Relaxed surfaces of MgAl2O4 (R-3)

Miller indices refer to the conventional cell with roughly a = 13.7 Å, c = 9.2 Å. A slab's termination, or an adsorbate's site, needn't be the most stable one. Unless it was free, the lattice is the bulk crystal's, which may come from another functional.

A (11-20) slab (24 Al, 12 Mg and 48 O atoms), relaxed in r2SCAN:
84
Lattice="8.5431 0 0 3.3511 8.6404 0 0 0 26.8833" pbc="T T F"
O 6.193 8.501 7.197
Mg 7.388 7.145 7.399
O 7.124 1.248 7.518
Mg 8.644 2.394 7.48
O 8.462 4.284 7.515
O 9.444 7.014 7.657
O 4.554 2.551 7.877
O 6.151 5.75 8.051
Al 9.62 5.378 8.286
Al 10.487 8.3 8.288
O 2.675 4.717 8.353
Al 1.83 0.148 8.515
O 1.64 1.948 8.504
Mg 4.282 5.911 8.546
O 3.617 7.825 8.483
Al 5.911 1.921 8.67
Al 3.092 2.989 8.651
Al 7.206 4.629 8.769
O 6.816 3.148 9.591
O 6.112 0.379 9.673
O 8.481 5.509 9.718
O 5.796 8.374 10.143
O 3.593 2.889 10.343
O 4.615 5.629 10.478
Mg 3.107 1.242 11.205
Al 5.417 7.016 11.197
Al 4.209 4.164 11.36
Al 6.156 0.104 11.462
Mg 7.248 2.981 11.54
Al 8.445 5.853 11.466
O 9.717 7.024 11.837
O 6.885 6.46 12.016
O 7.508 1.084 12.056
O 8.64 4.239 12.146
O 4.679 0.688 12.216
O 5.597 3.643 12.307
O 1.674 1.866 12.386
O 4.256 7.621 12.396
O 2.897 4.538 12.481
Al 0.497 0.641 12.831
Al 1.52 3.544 12.917
Mg 2.755 6.433 12.904
Al 4.427 0.776 13.966
Mg 6.543 6.528 13.979
Al 5.45 3.679 14.052
O 6.401 8.423 14.402
O 4.273 2.454 14.497
O 5.042 5.34 14.488
O 0.35 0.678 14.576
O 5.85 0.081 14.737
O 9.811 3.632 14.667
O 6.982 3.236 14.827
O 10.956 6.5 14.867
O 8.124 5.937 15.046
Mg 7.242 1.339 15.344
Al 8.334 4.217 15.421
Al 9.396 7.108 15.417
Al 1.738 0.156 15.523
Mg 2.84 3.078 15.679
Al 3.881 5.944 15.686
O 4.683 7.331 16.406
O 2.354 1.431 16.54
O 3.502 4.587 16.74
O 8.378 3.941 17.21
O 9.36 7.451 17.165
O 7.675 1.172 17.292
Al 10.635 8.332 18.114
Al 2.855 1.331 18.232
Al 8.579 2.399 18.213
Mg 5.017 7.05 18.337
O 4.307 2.372 18.379
Al 4.117 4.172 18.368
O 5.681 5.135 18.4
O 6.624 8.243 18.53
Al 7.355 4.66 18.596
Al 8.221 7.583 18.598
O 3.147 7.21 18.832
O 1.393 1.769 19.006
O 8.397 5.947 19.227
O 6.028 0.036 19.369
Mg 5.846 1.926 19.403
O 7.366 3.072 19.366
Mg 10.453 5.816 19.484
O 3.106 4.46 19.686

A (10-11) slab (24 Al, 12 Mg and 48 O atoms), relaxed in r2SCAN:
84
Lattice="8.5431 0 0 -2.596 8.1391 0 0 0 28.4825" pbc="T T F"
O 2.924 5.08 7.048
O 5.503 0.029 7.31
O 5.05 2.92 7.369
Mg 0.857 5.084 7.538
O -0.657 6.233 7.566
Al 3.879 3.944 7.937
Al 3.272 6.637 7.938
Al 5.468 1.486 8.238
Mg 0.441 7.687 8.646
O 4.874 6.624 8.738
Al -1.919 6.126 8.787
O 1.816 6.287 8.977
O 0.612 3.876 9.136
O 4.06 1.135 9.332
O 6.923 1.751 9.302
O 3.412 4.106 9.601
O 6.466 4.58 9.676
O -1.182 7.422 9.77
Al -0.892 3.272 9.883
Al 1.851 4.82 9.984
Mg 7.369 0.015 10.215
Mg 4.89 4.294 10.85
Al 4.393 1.046 11.054
O 3.051 7.943 11.23
Al -1.06 7.696 11.475
O -0.499 3.192 11.633
O 1.731 5.33 11.641
O 0.037 0.415 11.749
O 4.873 2.582 11.829
O 2.952 0.488 11.931
O 4.51 5.758 12.14
Al 2.908 6.517 12.241
O -1.22 6.204 12.376
Mg 0.1 4.81 12.605
Al -0.291 1.81 12.718
Al 5.851 5.884 13.275
Al 5.474 2.677 13.491
O 6.796 1.536 13.655
Mg 2.722 1.125 13.773
O 1.044 2.181 13.844
O 2.547 6.965 13.91
O 6.079 4.272 13.963
O 0.623 4.901 14.52
O 4.155 2.207 14.573
O 5.658 6.992 14.639
Mg 3.98 8.048 14.709
O -0.093 7.637 14.828
Al 1.228 6.495 14.992
Al 0.851 3.288 15.208
Al -1.55 7.363 15.765
Mg 6.602 4.362 15.878
O -0.621 2.969 16.107
Al 3.794 2.655 16.241
O 2.193 3.415 16.342
O 6.346 0.545 16.551
O 0.719 0.619 16.733
O 1.829 6.59 16.654
O 4.971 3.843 16.841
O -1.342 5.98 16.849
Al 7.762 1.477 17.007
O 3.651 1.23 17.253
Al 2.309 8.127 17.428
Mg 1.813 4.879 17.633
Mg 1.929 1.018 18.268
Al 4.852 4.353 18.498
Al -0.949 5.9 18.599
O 7.885 1.75 18.712
O 0.237 4.593 18.807
O 3.29 5.067 18.882
O -0.221 7.421 19.18
O 2.642 8.038 19.15
O 6.09 5.296 19.347
O 4.886 2.885 19.505
O 1.828 2.549 19.745
Al 0.078 3.047 19.695
Mg 6.261 1.486 19.837
Al 1.234 7.686 20.245
Al 3.43 2.535 20.545
Al 2.823 5.229 20.546
O 7.359 2.94 20.917
Mg 5.845 4.089 20.945
O 1.652 6.253 21.113
O 3.795 1.004 21.173
O 3.779 4.093 21.434

A (10-10) slab (36 Al, 18 Mg and 72 O atoms), relaxed in r2SCAN:
126
Lattice="9.2675 0 0 0 13.7959 0 0 0 26.3887" pbc="T T F"
O 6.562 11.598 7.187
Mg 7.677 13.056 7.3
O 3.343 11.676 7.383
O 0.194 12.246 7.354
Mg 0.747 10.523 7.97
O 8.648 0.737 8.342
Al 3.837 10.332 8.317
Al 6.837 10.393 8.31
O 8.364 9.452 8.391
O 5.199 0.129 8.506
O 5.33 9.43 8.501
Al 3.749 12.96 8.456
O 2.342 9.436 8.639
Al 0.686 13.273 8.65
O 2.303 0.174 8.752
O 8.309 4.118 8.802
O 2.434 4.258 8.811
O 5.387 4.925 8.777
Mg 2.33 2.257 9.077
Al 8.428 2.328 9.164
Mg 0.76 5.092 9.372
Al 6.957 5.172 9.42
Al 5.432 1.438 9.54
Al 3.821 5.123 9.477
O 7.189 6.988 9.474
O 0.755 7.171 9.504
Al 8.53 8.119 9.583
O 3.616 6.943 9.695
Mg 5.394 7.842 9.704
Al 2.257 8.058 9.801
O 3.999 11.477 9.872
O 0.608 11.771 9.931
O 3.976 2.109 10.079
O 6.92 2.076 10.05
O 0.649 2.277 10.09
O 6.93 11.197 10.058
Mg 2.266 11.02 10.825
Al 8.521 10.95 10.824
Al 5.388 10.88 10.892
O 8.612 9.184 11.03
O 3.905 4.61 11.194
O 6.987 4.859 11.157
O 0.73 4.722 11.311
O 2.285 9.097 11.269
O 5.384 9.159 11.275
Al 3.846 2.94 11.636
Al 0.784 3.008 11.68
Mg 6.938 3.06 11.817
O 2.313 2.452 12.349
O 5.268 2.291 12.428
O 8.615 11.525 12.518
O 5.262 11.641 12.484
O 8.646 2.461 12.63
Mg 3.874 5.838 12.645
Al 6.969 5.805 12.606
Al 0.759 5.798 12.671
O 2.318 11.776 12.65
O 2.185 6.807 12.768
O 5.563 6.844 12.755
O 8.492 6.666 12.854
Al 2.318 8.548 12.936
Al 5.413 8.591 12.938
Mg 8.513 8.645 12.91
O 6.953 0.232 13.535
Mg 6.933 12.049 13.479
Al 0.765 12.103 13.451
Al 3.86 12.145 13.452
O 0.615 0.054 13.634
O 3.994 0.091 13.621
Mg 2.305 1.06 13.743
Al 5.419 1.1 13.718
O 3.86 8.918 13.738
Al 8.477 1.093 13.783
O 6.8 4.437 13.758
O 0.917 9.053 13.905
O 6.83 9.169 13.87
O 3.865 4.446 14.04
O 0.91 4.607 13.961
Mg 8.508 3.838 14.572
Al 5.395 3.89 14.709
Al 2.333 3.958 14.753
O 5.448 2.176 15.078
O 0.794 11.535 15.114
O 3.893 11.597 15.12
O 8.458 2.039 15.232
O 2.274 2.288 15.195
O 6.834 11.51 15.359
Al 0.791 9.813 15.496
Mg 3.913 9.674 15.563
Al 6.925 9.744 15.564
O 5.53 4.621 16.299
O 2.202 4.789 16.309
O 8.526 4.822 16.338
O 8.516 9.496 16.331
O 5.571 8.922 16.457
O 2.179 9.217 16.517
Al 3.922 12.636 16.588
Mg 0.784 12.852 16.685
O 2.562 13.751 16.694
Al 0.746 5.46 16.848
Al 6.916 12.575 16.806
Al 2.357 1.774 16.912
O 5.423 13.523 16.885
O 8.257 13.706 16.915
Al 8.489 1.726 16.969
Mg 5.419 1.806 17.016
Al 7.017 4.57 17.225
Mg 3.848 4.641 17.312
O 0.791 1.973 17.612
O 3.744 2.64 17.578
O 7.136 2.78 17.586
O 3.875 6.724 17.637
Al 5.492 7.421 17.739
O 3.836 11.258 17.75
O 0.979 6.768 17.882
Al 2.429 7.734 17.933
O 0.849 11.264 17.887
O 6.798 6.161 18.046
O 7.082 11.242 17.998
Al 8.609 10.301 18.079
Al 2.341 10.361 18.072
Mg 5.432 10.171 18.419
O 5.984 8.448 19.035
O 2.836 9.017 19.006
Mg 7.769 7.638 19.089
O 8.884 9.095 19.202

A (02-21) slab (36 Al, 18 Mg and 72 O atoms), relaxed in r2SCAN:
126
Lattice="10.0804 0 0 -0.6399 10.06 0 0 0 29.2247" pbc="T T F"
O 1.059 9.936 7.26
Mg -0.29 8.665 7.537
O 0.111 6.831 7.628
O 4.44 5.52 7.814
O 7.496 5.732 7.772
Mg 3.053 3.963 7.889
O 4.028 2.226 8.014
Al 2.444 1.151 8.079
O 1.461 2.61 8.091
Mg 5.937 9.903 8.129
O 7.621 8.985 8.234
O 4.341 8.824 8.287
Al 9.078 5.876 8.443
Al 6.071 5.295 8.53
Al 4.234 7.095 8.531
O 9.366 4.313 9.307
Al 5.041 2.414 9.444
Al 0.814 3.48 9.446
O 6.15 3.803 9.413
O 2.126 4.65 9.424
O 6.148 1.035 9.6
O 5.794 6.883 9.596
O 2.795 7.318 9.561
Al 7.347 7.992 9.634
O 2.89 0.415 9.693
Al 3.23 9.07 9.721
O 8.723 6.972 10.001
Mg 7.855 3.668 10.4
Al 2.291 5.929 10.536
O 4.092 2.769 10.884
O 0.86 2.526 10.966
O 7.056 9.087 11.047
Al 6.951 0.659 11.129
Mg 2.581 1.592 11.208
O 8.169 1.933 11.339
O 4.058 8.819 11.262
O 3.726 5.624 11.544
Al 9.262 6.261 11.517
Mg 5.007 7.114 11.51
O 0.874 5.785 11.558
O 8.014 5.051 11.791
Al 4.154 4.014 12.115
Al 9.728 2.013 12.154
O 5.876 0.841 12.512
Mg 8.207 8.996 12.681
Al 3.917 9.766 12.727
O 0.09 0.424 12.813
O 2.969 0.447 12.754
O 5.7 3.98 12.94
O 9.178 7.338 12.912
Mg 1.189 4.542 13.071
O 6.116 6.806 13.11
Al 6.925 5.229 13.151
O 2.881 3.528 13.263
O 9.834 3.258 13.395
Al 1.56 0.195 13.78
Mg 6.041 2.268 13.816
O 4.222 8.704 14.111
O 7.078 9.193 14.248
Al 0.005 7.246 14.42
Al 5.815 7.98 14.414
O 1.057 8.66 14.489
O 7.79 4.866 14.646
O 1.011 5.794 14.579
O 7.744 2.001 14.736
Al 2.986 2.68 14.811
Al 8.795 3.415 14.804
O 1.722 1.467 14.977
O 4.579 1.957 15.113
Al 7.88 0.406 15.444
Mg 2.759 8.393 15.408
O 9.047 7.403 15.829
O 5.92 7.133 15.962
O 2.684 3.854 16.115
Al 1.876 5.432 16.074
Mg 7.611 6.118 16.154
O 9.703 3.323 16.313
O 3.1 6.681 16.285
O 9.351 0.177 16.411
O 6.471 0.154 16.471
Al 4.884 0.894 16.497
Mg 0.594 1.665 16.543
O 2.924 9.82 16.712
Al 4.647 6.646 17.11
Al 9.153 8.647 17.071
O 0.787 5.61 17.434
Mg 3.794 3.546 17.714
Al 9.619 4.4 17.708
O 7.927 4.876 17.667
O 5.075 5.037 17.681
O 0.631 8.728 17.886
O 4.742 1.842 17.963
Mg 6.22 9.069 18.017
Al 1.849 10.001 18.096
O 1.745 1.574 18.178
O 4.709 7.891 18.341
O 7.941 8.135 18.259
Al 6.51 4.732 18.689
Mg 0.946 6.992 18.825
O 0.078 3.688 19.224
O 6.55 0.185 19.531
Al 5.571 1.59 19.504
Al 1.453 2.668 19.591
O 3.006 3.777 19.629
O 2.653 9.625 19.625
O 6.005 3.343 19.663
O 6.675 6.011 19.801
O 2.65 6.857 19.812
Al 7.986 7.181 19.779
Al 3.759 8.246 19.78
O 9.515 6.348 19.918
Al 4.567 3.566 20.693
Al 2.73 5.365 20.695
Al -0.277 4.785 20.781
O 4.46 1.836 20.938
O 1.18 1.675 20.991
Mg 2.864 0.757 21.095
O 7.339 8.051 21.134
Al 6.356 9.51 21.146
O 4.772 8.434 21.211
Mg 5.747 6.698 21.336
O 4.36 5.141 21.411
O 1.305 4.929 21.453
O 8.689 3.83 21.597
Mg 9.09 1.995 21.688
O 7.742 0.724 21.965
